Relaxed structures: Fm-3m Ag(111) on P63/mcm Ti5Si3(10-10)

10 cells of Ag(111) on 2 of Ti5Si3(10-10), with [1-21] along [0001]; the film is strained by +3.1% and +2.1% in the plane and −1.8% along its normal. The learned potential PET-MAD placed the film on the substrate, for up to three pairs of terminations. DFT then relaxed up to 6 Å on each side of the interface, with the rest of the substrate held and the rest of the film rigid, and the same atoms of each slab alone.

The interface (Ag50Si24Ti40), relaxed in r2SCAN+rVV10:
114
Lattice="5.1035 0 0 0 14.8799 0 0 0 35.84" pbc="T T F"
Si 1.265 2.916 6.649
Si 1.265 10.356 6.649
Si 3.837 4.53 6.65
Si 3.837 11.97 6.65
Ti 3.82 1.917 6.753
Ti 1.281 5.529 6.752
Ti 3.82 9.357 6.753
Ti 1.281 12.969 6.752
Ti 1.275 0.944 8.232
Ti 3.829 6.496 8.232
Ti 1.275 8.384 8.232
Ti 3.829 13.936 8.232
Ti 0 3.72 8.801
Ti 2.552 3.721 8.793
Ti 0 11.16 8.801
Ti 2.552 11.161 8.793
Si 3.826 1.449 9.183
Si 1.276 5.991 9.182
Si 3.826 8.889 9.183
Si 1.276 13.431 9.182
Si 1.278 2.254 10.558
Si 3.828 5.185 10.559
Si 1.278 9.694 10.558
Si 3.828 12.625 10.559
Ti 2.552 0 10.95
Ti 2.552 7.44 10.95
Ti 0 0 10.95
Ti 0 7.44 10.95
Ti 3.828 2.79 11.467
Ti 1.276 4.65 11.467
Ti 3.828 10.23 11.467
Ti 1.276 12.09 11.467
Si 3.829 0.8 13.088
Ti 1.277 1.868 13.09
Ti 3.828 5.574 13.085
Si 1.276 6.643 13.08
Si 3.827 8.238 13.081
Ti 1.276 9.306 13.085
Ti 3.828 13.012 13.091
Si 1.277 14.08 13.088
Ti 3.825 2.804 14.662
Ti 1.277 4.653 14.659
Ti 3.828 10.227 14.659
Ti 1.272 12.076 14.662
Ti 2.551 7.44 15.24
Ti 5.102 7.44 15.24
Ti 2.555 0.004 15.254
Ti 0.003 14.876 15.254
Si 1.27 2.31 15.601
Si 3.828 5.156 15.596
Si 1.276 9.725 15.596
Si 3.82 12.57 15.601
Si 3.838 1.487 16.97
Si 1.274 5.981 16.987
Si 3.826 8.898 16.988
Si 1.287 13.394 16.971
Ti 2.554 3.749 17.454
Ti 5.096 3.747 17.462
Ti 0.001 11.132 17.454
Ti 2.544 11.132 17.462
Ti 1.29 0.988 17.765
Ti 3.824 6.465 17.787
Ti 1.272 8.415 17.787
Ti 3.843 13.893 17.765
Ag 3.775 1.97 19.54
Ag 1.222 12.907 19.542
Ag 1.262 6.402 19.722
Ag 3.804 8.475 19.724
Ag 3.831 4.833 19.949
Ag 1.267 3.455 19.96
Ag 1.273 10.044 19.95
Ag 3.816 11.422 19.961
Ag 1.158 0.681 20.333
Ag 3.71 14.197 20.333
Ag 2.951 6.708 22.084
Ag 0.398 8.174 22.084
Ag 0.376 5.244 22.238
Ag 2.926 9.639 22.238
Ag 0.252 2.317 22.331
Ag 2.856 3.747 22.308
Ag 0.303 11.137 22.308
Ag 2.802 12.565 22.331
Ag 2.91 0.87 22.398
Ag 0.357 14.014 22.4
Ag 4.588 0.746 24.591
Ag 2.036 2.234 24.591
Ag 4.588 3.722 24.591
Ag 2.036 5.21 24.591
Ag 4.588 6.697 24.591
Ag 2.036 8.185 24.591
Ag 4.588 9.673 24.591
Ag 2.036 11.161 24.591
Ag 4.588 12.649 24.591
Ag 2.036 14.137 24.591
Ag 1.187 0.74 26.901
Ag 3.738 2.228 26.901
Ag 1.187 3.716 26.901
Ag 3.738 5.204 26.901
Ag 1.187 6.692 26.901
Ag 3.738 8.18 26.901
Ag 1.187 9.668 26.901
Ag 3.738 11.156 26.901
Ag 1.187 12.644 26.901
Ag 3.738 14.132 26.901
Ag 2.888 0.744 29.212
Ag 0.336 2.232 29.212
Ag 2.888 3.72 29.212
Ag 0.336 5.208 29.212
Ag 2.888 6.696 29.212
Ag 0.336 8.184 29.212
Ag 2.888 9.672 29.212
Ag 0.336 11.16 29.212
Ag 2.888 12.648 29.212
Ag 0.336 14.136 29.212

The strained slab of Fm-3m Ag(111) alone (Ag50), relaxed in r2SCAN+rVV10:
50
Lattice="5.1035 0 0 0 14.8799 0 0 0 22.4" pbc="T T F"
Ag 1.161 0.747 6.616
Ag 3.713 2.233 6.616
Ag 1.16 3.72 6.616
Ag 3.712 5.21 6.617
Ag 1.162 6.695 6.616
Ag 3.713 8.184 6.617
Ag 1.161 9.673 6.616
Ag 3.712 11.161 6.616
Ag 1.161 12.65 6.616
Ag 3.713 14.137 6.615
Ag 2.881 0.745 8.898
Ag 0.33 2.233 8.899
Ag 2.881 3.721 8.898
Ag 0.33 5.209 8.898
Ag 2.882 6.697 8.899
Ag 0.331 8.184 8.898
Ag 2.882 9.673 8.898
Ag 0.33 11.161 8.898
Ag 2.882 12.65 8.898
Ag 0.33 14.137 8.898
Ag 4.599 0.745 11.192
Ag 2.047 2.233 11.192
Ag 4.599 3.721 11.192
Ag 2.047 5.209 11.192
Ag 4.599 6.697 11.192
Ag 2.047 8.185 11.192
Ag 4.599 9.673 11.192
Ag 2.047 11.161 11.192
Ag 4.599 12.649 11.192
Ag 2.047 14.137 11.192
Ag 1.198 0.74 13.502
Ag 3.749 2.228 13.502
Ag 1.198 3.716 13.502
Ag 3.749 5.204 13.502
Ag 1.198 6.692 13.502
Ag 3.749 8.18 13.502
Ag 1.198 9.668 13.502
Ag 3.749 11.156 13.502
Ag 1.198 12.644 13.502
Ag 3.749 14.132 13.502
Ag 2.899 0.744 15.812
Ag 0.347 2.232 15.812
Ag 2.899 3.72 15.812
Ag 0.347 5.208 15.812
Ag 2.899 6.696 15.812
Ag 0.347 8.184 15.812
Ag 2.899 9.672 15.812
Ag 0.347 11.16 15.812
Ag 2.899 12.648 15.812
Ag 0.347 14.136 15.812

The interface (Ag50Si24Ti40), relaxed in r2SCAN+rVV10:
114
Lattice="5.1035 0 0 0 14.8799 0 0 0 35.84" pbc="T T F"
Si 1.276 2.251 6.577
Si 3.826 5.204 6.576
Si 1.276 9.691 6.577
Si 3.826 12.644 6.576
Ti 0 0.006 6.945
Ti 2.55 0.009 6.947
Ti 0 7.446 6.945
Ti 2.55 7.449 6.947
Ti 3.833 2.777 7.434
Ti 1.278 4.681 7.419
Ti 3.833 10.217 7.434
Ti 1.278 12.121 7.419
Si 3.83 0.818 9.079
Ti 1.277 1.898 9.114
Ti 3.825 5.544 9.114
Si 1.274 6.625 9.077
Si 3.83 8.258 9.079
Ti 1.277 9.338 9.114
Ti 3.825 12.984 9.114
Si 1.274 14.065 9.077
Ti 3.826 2.793 10.694
Ti 1.274 4.647 10.691
Ti 3.826 10.233 10.694
Ti 1.274 12.087 10.691
Ti 0.001 0 11.222
Ti 2.552 0.001 11.221
Ti 0.001 7.44 11.222
Ti 2.552 7.441 11.221
Si 1.276 2.261 11.602
Si 3.828 5.179 11.602
Si 1.276 9.701 11.602
Si 3.828 12.619 11.602
Si 3.828 1.459 12.992
Si 1.276 5.981 12.992
Si 3.828 8.899 12.992
Si 1.276 13.421 12.992
Ti 2.542 3.716 13.373
Ti 5.094 3.724 13.373
Ti 0.01 11.156 13.372
Ti 2.562 11.165 13.373
Ti 1.273 0.927 13.907
Ti 3.825 6.513 13.906
Ti 1.279 8.367 13.905
Ti 3.831 13.953 13.905
Ti 3.796 1.844 15.508
Si 1.25 2.918 15.513
Si 3.803 4.522 15.512
Ti 1.245 5.596 15.508
Ti 3.859 9.285 15.506
Si 1.301 10.358 15.51
Si 3.855 11.963 15.51
Ti 1.309 13.036 15.506
Ti 1.22 0.986 17.159
Ti 3.771 6.457 17.154
Ti 1.327 8.423 17.153
Ti 3.879 13.899 17.151
Ti 5.049 3.668 17.633
Ti 2.498 3.774 17.63
Ti 2.607 11.109 17.627
Ti 0.055 11.212 17.628
Si 3.733 1.449 17.999
Si 1.184 5.993 17.998
Si 3.913 8.889 17.994
Si 1.36 13.432 17.995
Ag 5.082 7.439 19.875
Ag 2.532 14.864 19.876
Ag 0.165 1.568 19.993
Ag 2.727 5.838 19.986
Ag 2.367 9.01 19.986
Ag 4.913 13.285 19.984
Ag 2.689 2.876 20.139
Ag 0.148 4.541 20.145
Ag 4.947 10.33 20.139
Ag 2.389 11.97 20.141
Ag 4.242 0.012 22.272
Ag 1.691 7.403 22.269
Ag 1.732 1.446 22.361
Ag 4.343 2.971 22.384
Ag 1.794 4.447 22.387
Ag 4.285 5.972 22.361
Ag 4.21 8.846 22.361
Ag 1.667 10.387 22.373
Ag 4.218 11.909 22.372
Ag 1.657 13.451 22.362
Ag 3.432 1.477 24.66
Ag 0.88 2.965 24.66
Ag 3.432 4.453 24.66
Ag 0.88 5.941 24.66
Ag 3.432 7.428 24.66
Ag 0.88 8.917 24.66
Ag 3.432 10.404 24.66
Ag 0.88 11.892 24.66
Ag 3.432 13.38 24.66
Ag 0.88 14.868 24.66
Ag 0.03 1.471 26.97
Ag 2.582 2.959 26.97
Ag 0.03 4.447 26.97
Ag 2.582 5.935 26.97
Ag 0.03 7.423 26.97
Ag 2.582 8.911 26.97
Ag 0.03 10.399 26.97
Ag 2.582 11.887 26.97
Ag 0.03 13.375 26.97
Ag 2.582 14.863 26.97
Ag 1.732 1.475 29.281
Ag 4.283 2.963 29.281
Ag 1.732 4.451 29.281
Ag 4.283 5.939 29.281
Ag 1.732 7.427 29.281
Ag 4.283 8.915 29.281
Ag 1.732 10.403 29.281
Ag 4.283 11.891 29.281
Ag 1.732 13.379 29.281
Ag 4.283 14.867 29.281

The interface (Ag50Si24Ti40), relaxed in r2SCAN+rVV10:
114
Lattice="5.1035 0 0 0 14.8799 0 0 0 35.84" pbc="T T F"
Ti 1.276 1.011 6.744
Ti 3.826 6.434 6.744
Ti 1.276 8.451 6.744
Ti 3.826 13.874 6.744
Ti 0.002 3.72 7.171
Ti 2.549 3.722 7.169
Ti 0.002 11.16 7.171
Ti 2.549 11.162 7.169
Si 3.829 1.453 7.388
Si 1.275 5.988 7.392
Si 3.829 8.893 7.388
Si 1.275 13.428 7.392
Si 1.278 2.285 8.934
Si 3.829 5.155 8.933
Si 1.278 9.725 8.934
Si 3.829 12.595 8.933
Ti 0 0.001 9.232
Ti 2.552 0 9.23
Ti 0 7.441 9.232
Ti 2.552 7.44 9.23
Ti 3.828 2.781 9.815
Ti 1.276 4.658 9.815
Ti 3.828 10.221 9.815
Ti 1.276 12.098 9.815
Si 3.828 0.802 11.402
Ti 1.276 1.86 11.402
Ti 3.828 5.58 11.402
Si 1.276 6.638 11.402
Si 3.828 8.242 11.402
Ti 1.276 9.3 11.402
Ti 3.828 13.02 11.402
Si 1.276 14.078 11.402
Ti 3.828 2.799 12.996
Ti 1.277 4.642 12.998
Ti 3.83 10.237 12.998
Ti 1.274 12.08 12.995
Ti 2.551 0.001 13.528
Ti 5.102 -0.001 13.53
Ti 0.002 7.441 13.533
Ti 2.554 7.438 13.531
Si 1.277 2.261 13.943
Si 3.828 5.179 13.946
Si 1.278 9.701 13.944
Si 3.825 12.618 13.942
Si 3.823 1.462 15.263
Si 1.284 5.977 15.268
Si 3.83 8.901 15.268
Si 1.274 13.418 15.263
Ti 0.002 3.719 15.748
Ti 0 11.161 15.748
Ti 2.553 3.718 15.758
Ti 2.552 11.16 15.754
Ti 1.265 0.905 16.256
Ti 3.843 6.533 16.267
Ti 1.287 8.348 16.26
Ti 3.819 13.973 16.253
Ti 3.801 1.837 17.704
Ti 1.305 5.591 17.709
Ti 3.835 9.288 17.709
Ti 1.264 13.041 17.703
Si 1.241 2.873 17.873
Si 3.865 4.555 17.875
Si 1.287 10.322 17.871
Si 3.813 12.007 17.87
Ag 1.959 0.527 19.345
Ag 3.139 6.923 19.344
Ag 0.591 7.949 19.296
Ag 4.509 14.352 19.321
Ag 2.557 3.701 19.936
Ag 0.002 11.176 19.942
Ag 5.054 2.28 20.089
Ag 0.038 5.144 20.088
Ag 2.577 9.735 20.087
Ag 2.508 12.596 20.09
Ag 4.141 0.659 22.091
Ag 4.257 6.764 22.14
Ag 1.703 8.102 22.13
Ag 1.589 14.21 22.096
Ag 1.728 2.212 22.216
Ag 1.781 5.243 22.19
Ag 4.33 9.625 22.187
Ag 4.279 12.659 22.22
Ag 4.24 3.718 22.297
Ag 1.686 11.155 22.297
Ag 0.871 0.739 24.494
Ag 3.423 2.227 24.494
Ag 0.871 3.715 24.494
Ag 3.423 5.203 24.494
Ag 0.871 6.691 24.494
Ag 3.423 8.179 24.494
Ag 0.871 9.667 24.494
Ag 3.423 11.155 24.494
Ag 0.871 12.643 24.494
Ag 3.423 14.131 24.494
Ag 2.574 0.734 26.805
Ag 0.022 2.222 26.805
Ag 2.574 3.71 26.805
Ag 0.022 5.198 26.805
Ag 2.574 6.686 26.805
Ag 0.022 8.174 26.805
Ag 2.574 9.662 26.805
Ag 0.022 11.15 26.805
Ag 2.574 12.638 26.805
Ag 0.022 14.126 26.805
Ag 4.275 0.738 29.115
Ag 1.723 2.226 29.115
Ag 4.275 3.714 29.115
Ag 1.723 5.202 29.115
Ag 4.275 6.69 29.115
Ag 1.723 8.178 29.115
Ag 4.275 9.666 29.115
Ag 1.723 11.154 29.115
Ag 4.275 12.642 29.115
Ag 1.723 14.13 29.115
